Relaxed point defects in C (R-3m)

Each is one defect in a periodic cell, named by the atoms that it adds and removes. Nearby atoms may have rearranged, and its site needn't be the most stable one. Unless it was free, the lattice is the bulk crystal's, which may come from another functional.

Fe in place of one C atom (C59Fe, charge +2, atomic moments summing to 1.9 μB), relaxed in HSE06:
60
Lattice="-4.5752 -7.9244 0 -9.1504 0 0 -4.5752 -2.6415 -8.1698" pbc="T T T"
C -9.886 -6.498 -7.234
C -8.438 -6.494 -7.216
C -10.577 -5.28 -7.21
C -7.747 -5.287 -7.206
C -9.86 -4.035 -7.204
C -8.467 -4.039 -7.202
C -10.34 -7.578 -6.431
C -7.989 -7.577 -6.414
C -6.599 -5.15 -6.384
C -11.745 -5.139 -6.413
C -10.57 -3.1 -6.405
C -7.772 -3.118 -6.385
C -9.162 -8.273 -5.911
C -11.767 -3.77 -5.894
C -6.618 -3.811 -5.831
C -11.485 -7.435 -5.67
C -6.834 -7.444 -5.654
C -12.194 -6.21 -5.669
C -6.134 -6.231 -5.643
C -9.881 -2.176 -5.65
C -8.466 -2.195 -5.631
C -9.163 -8.843 -4.683
C -12.245 -3.488 -4.672
C -6.137 -3.541 -4.586
C -11.687 -8.177 -4.39
C -6.634 -8.181 -4.37
C -12.933 -6.032 -4.385
C -5.382 -6.036 -4.372
C -10.413 -1.625 -4.367
C -7.923 -1.634 -4.36
C -5.351 -4.559 -3.884
C -12.933 -4.533 -3.85
C -10.401 -8.917 -3.843
C -7.92 -8.93 -3.83
C -11.703 -2.372 -3.818
C -6.629 -2.372 -3.784
C -12.232 -7.057 -3.546
C -6.078 -7.063 -3.514
C -9.164 -1.719 -3.528
C -9.871 -8.369 -2.563
C -8.461 -8.381 -2.551
C -12.257 -4.324 -2.492
C -11.509 -3.11 -2.524
C -6.771 -2.999 -2.436
C -11.771 -6.789 -2.307
C -6.556 -6.795 -2.276
C -9.16 -2.319 -2.32
Fe -5.336 -4.148 -1.98
C -10.577 -7.464 -1.794
C -7.769 -7.47 -1.788
C -11.761 -5.43 -1.774
C -10.329 -3.012 -1.811
C -7.97 -2.986 -1.787
C -6.5 -5.497 -1.64
C -9.873 -6.541 -0.992
C -8.478 -6.542 -0.994
C -10.586 -5.297 -0.994
C -7.732 -5.312 -0.959
C -9.864 -4.1 -1.019
C -8.434 -4.097 -0.998

Fe in place of one C atom (C59Fe, charge +1, atomic moments summing to 1.3 μB), relaxed in HSE06:
60
Lattice="-4.5752 -7.9244 0 -9.1504 0 0 -4.5752 -2.6415 -8.1698" pbc="T T T"
C -9.871 -6.493 -7.214
C -8.422 -6.492 -7.192
C -10.566 -5.279 -7.199
C -7.73 -5.283 -7.183
C -9.845 -4.028 -7.194
C -8.453 -4.035 -7.182
C -10.326 -7.573 -6.411
C -7.97 -7.575 -6.405
C -11.73 -5.137 -6.406
C -6.576 -5.145 -6.377
C -10.553 -3.095 -6.399
C -7.758 -3.11 -6.37
C -9.149 -8.281 -5.897
C -11.747 -3.768 -5.882
C -6.59 -3.794 -5.824
C -11.473 -7.432 -5.661
C -12.178 -6.209 -5.658
C -6.821 -7.439 -5.649
C -6.118 -6.221 -5.64
C -9.861 -2.17 -5.64
C -8.454 -2.184 -5.624
C -9.15 -8.849 -4.682
C -12.225 -3.485 -4.661
C -6.119 -3.53 -4.588
C -11.674 -8.173 -4.379
C -6.62 -8.175 -4.363
C -12.921 -6.03 -4.375
C -5.367 -6.027 -4.364
C -10.397 -1.62 -4.357
C -7.91 -1.629 -4.349
C -5.334 -4.547 -3.874
C -10.387 -8.915 -3.836
C -7.907 -8.927 -3.824
C -12.92 -4.528 -3.842
C -11.688 -2.366 -3.806
C -6.616 -2.371 -3.775
C -12.22 -7.055 -3.532
C -6.067 -7.054 -3.507
C -9.15 -1.707 -3.512
C -9.855 -8.368 -2.556
C -8.45 -8.375 -2.546
C -12.25 -4.321 -2.476
C -11.493 -3.104 -2.512
C -6.754 -2.991 -2.422
C -11.761 -6.789 -2.3
C -6.546 -6.787 -2.271
C -9.144 -2.303 -2.313
Fe -5.318 -4.137 -1.976
C -10.561 -7.463 -1.791
C -7.756 -7.465 -1.778
C -11.749 -5.424 -1.767
C -10.316 -3.007 -1.807
C -7.95 -2.977 -1.777
C -6.486 -5.488 -1.63
C -9.855 -6.537 -0.992
C -8.462 -6.54 -0.987
C -10.57 -5.292 -0.996
C -9.847 -4.096 -1.022
C -8.415 -4.093 -0.995
C -7.711 -5.305 -0.949

Fe in place of one C atom (C59Fe), relaxed in HSE06:
60
Lattice="-4.5752 -7.9244 0 -9.1504 0 0 -4.5752 -2.6415 -8.1698" pbc="T T T"
C -9.861 -6.498 -7.216
C -8.414 -6.498 -7.191
C -10.555 -5.286 -7.207
C -7.722 -5.289 -7.178
C -9.836 -4.033 -7.2
C -8.445 -4.042 -7.178
C -10.32 -7.577 -6.416
C -7.965 -7.58 -6.402
C -11.72 -5.144 -6.419
C -6.571 -5.148 -6.369
C -10.548 -3.095 -6.416
C -7.755 -3.119 -6.361
C -9.146 -8.285 -5.894
C -11.741 -3.769 -5.906
C -6.579 -3.79 -5.82
C -11.469 -7.439 -5.67
C -12.174 -6.217 -5.674
C -6.82 -7.439 -5.642
C -6.113 -6.225 -5.634
C -9.86 -2.169 -5.649
C -8.455 -2.19 -5.622
C -9.153 -8.857 -4.681
C -12.213 -3.494 -4.681
C -6.112 -3.537 -4.581
C -11.677 -8.181 -4.388
C -6.623 -8.174 -4.356
C -12.917 -6.032 -4.393
C -5.362 -6.027 -4.362
C -10.401 -1.616 -4.363
C -7.915 -1.639 -4.345
C -12.91 -4.529 -3.872
C -5.317 -4.545 -3.856
C -10.394 -8.927 -3.836
C -7.911 -8.932 -3.823
C -11.69 -2.372 -3.82
C -6.63 -2.382 -3.762
C -12.222 -7.058 -3.549
C -6.069 -7.047 -3.495
C -9.16 -1.704 -3.511
C -9.863 -8.372 -2.56
C -8.459 -8.376 -2.546
C -12.273 -4.322 -2.499
C -11.504 -3.114 -2.529
C -6.755 -3.007 -2.391
C -11.77 -6.788 -2.317
C -6.56 -6.773 -2.266
C -9.157 -2.309 -2.318
Fe -5.378 -4.152 -2.008
C -10.574 -7.464 -1.801
C -7.77 -7.457 -1.782
C -11.766 -5.422 -1.785
C -10.335 -3.012 -1.818
C -7.967 -2.961 -1.754
C -6.503 -5.455 -1.617
C -9.875 -6.536 -1.004
C -8.484 -6.53 -0.997
C -10.592 -5.289 -1.01
C -9.868 -4.095 -1.027
C -8.435 -4.083 -0.985
C -7.732 -5.298 -0.93

Fe in place of one C atom (C59Fe, charge -1, atomic moments summing to 0.9 μB), loosely relaxed in HSE06:
60
Lattice="-4.5752 -7.9244 0 -9.1504 0 0 -4.5752 -2.6415 -8.1698" pbc="T T T"
C -9.86 -6.496 -7.21
C -8.415 -6.497 -7.191
C -10.554 -5.287 -7.211
C -7.721 -5.289 -7.18
C -9.836 -4.034 -7.205
C -8.446 -4.043 -7.181
C -10.321 -7.575 -6.415
C -7.964 -7.58 -6.403
C -11.722 -5.144 -6.428
C -6.574 -5.144 -6.367
C -10.55 -3.093 -6.426
C -7.754 -3.12 -6.366
C -9.147 -8.284 -5.897
C -11.744 -3.768 -5.92
C -6.582 -3.788 -5.819
C -11.472 -7.435 -5.674
C -12.178 -6.213 -5.679
C -9.863 -2.168 -5.656
C -6.824 -7.432 -5.636
C -6.117 -6.221 -5.63
C -8.458 -2.194 -5.627
C -9.156 -8.861 -4.686
C -12.218 -3.496 -4.695
C -6.118 -3.534 -4.575
C -11.687 -8.181 -4.394
C -6.624 -8.174 -4.353
C -12.924 -6.026 -4.402
C -5.369 -6.03 -4.356
C -10.41 -1.619 -4.369
C -7.921 -1.636 -4.352
C -12.915 -4.527 -3.889
C -5.319 -4.541 -3.862
C -10.401 -8.931 -3.845
C -7.916 -8.935 -3.826
C -11.698 -2.378 -3.828
C -6.638 -2.379 -3.755
C -12.238 -7.058 -3.557
C -6.057 -7.062 -3.48
C -9.169 -1.695 -3.519
C -9.875 -8.373 -2.57
C -8.471 -8.382 -2.552
C -12.314 -4.314 -2.498
C -11.511 -3.127 -2.539
C -6.765 -2.995 -2.377
C -11.779 -6.784 -2.328
C -6.565 -6.773 -2.252
C -9.171 -2.331 -2.343
Fe -5.347 -4.149 -2.001
C -10.588 -7.468 -1.81
C -7.784 -7.462 -1.79
C -11.776 -5.422 -1.797
C -10.35 -3.015 -1.822
C -7.987 -2.986 -1.774
C -6.505 -5.484 -1.568
C -9.892 -6.543 -1.014
C -8.506 -6.535 -1.01
C -10.62 -5.294 -1.012
C -9.878 -4.102 -1.023
C -8.459 -4.089 -0.965
C -7.748 -5.31 -0.942

Fe in place of one C atom (C59Fe, charge -2), loosely relaxed in HSE06:
60
Lattice="-4.5752 -7.9244 0 -9.1504 0 0 -4.5752 -2.6415 -8.1698" pbc="T T T"
C -9.874 -6.497 -7.22
C -8.43 -6.499 -7.197
C -10.567 -5.287 -7.216
C -7.735 -5.291 -7.188
C -9.847 -4.039 -7.213
C -8.459 -4.047 -7.192
C -10.329 -7.579 -6.418
C -7.982 -7.581 -6.408
C -11.736 -5.135 -6.428
C -6.583 -5.144 -6.383
C -10.567 -3.102 -6.427
C -7.759 -3.123 -6.379
C -9.159 -8.283 -5.897
C -11.754 -3.77 -5.918
C -6.587 -3.791 -5.839
C -11.481 -7.429 -5.662
C -12.184 -6.215 -5.668
C -6.829 -7.435 -5.648
C -6.122 -6.229 -5.646
C -9.866 -2.18 -5.649
C -8.466 -2.203 -5.625
C -9.163 -8.892 -4.694
C -12.249 -3.48 -4.692
C -6.094 -3.521 -4.604
C -11.699 -8.187 -4.39
C -6.629 -8.176 -4.361
C -12.934 -6.034 -4.39
C -5.375 -6.025 -4.368
C -10.406 -1.614 -4.369
C -7.919 -1.641 -4.358
C -12.921 -4.527 -3.873
C -5.323 -4.545 -3.868
C -10.408 -8.931 -3.841
C -7.92 -8.937 -3.828
C -11.696 -2.378 -3.828
C -6.634 -2.384 -3.774
C -12.309 -7.103 -3.53
C -6.038 -7.076 -3.492
C -9.162 -1.645 -3.505
C -9.875 -8.366 -2.571
C -8.474 -8.379 -2.554
C -12.317 -4.299 -2.477
C -11.51 -3.125 -2.537
C -6.744 -3.017 -2.398
C -11.783 -6.782 -2.322
C -6.567 -6.791 -2.263
C -9.159 -2.319 -2.338
Fe -5.377 -4.165 -2.012
C -10.598 -7.461 -1.806
C -7.767 -7.471 -1.778
C -11.785 -5.435 -1.78
C -10.334 -3.009 -1.83
C -7.976 -2.973 -1.771
C -6.522 -5.48 -1.623
C -9.882 -6.537 -1.008
C -8.498 -6.539 -0.999
C -10.6 -5.294 -1.017
C -9.871 -4.103 -1.034
C -8.447 -4.091 -0.993
C -7.744 -5.313 -0.94
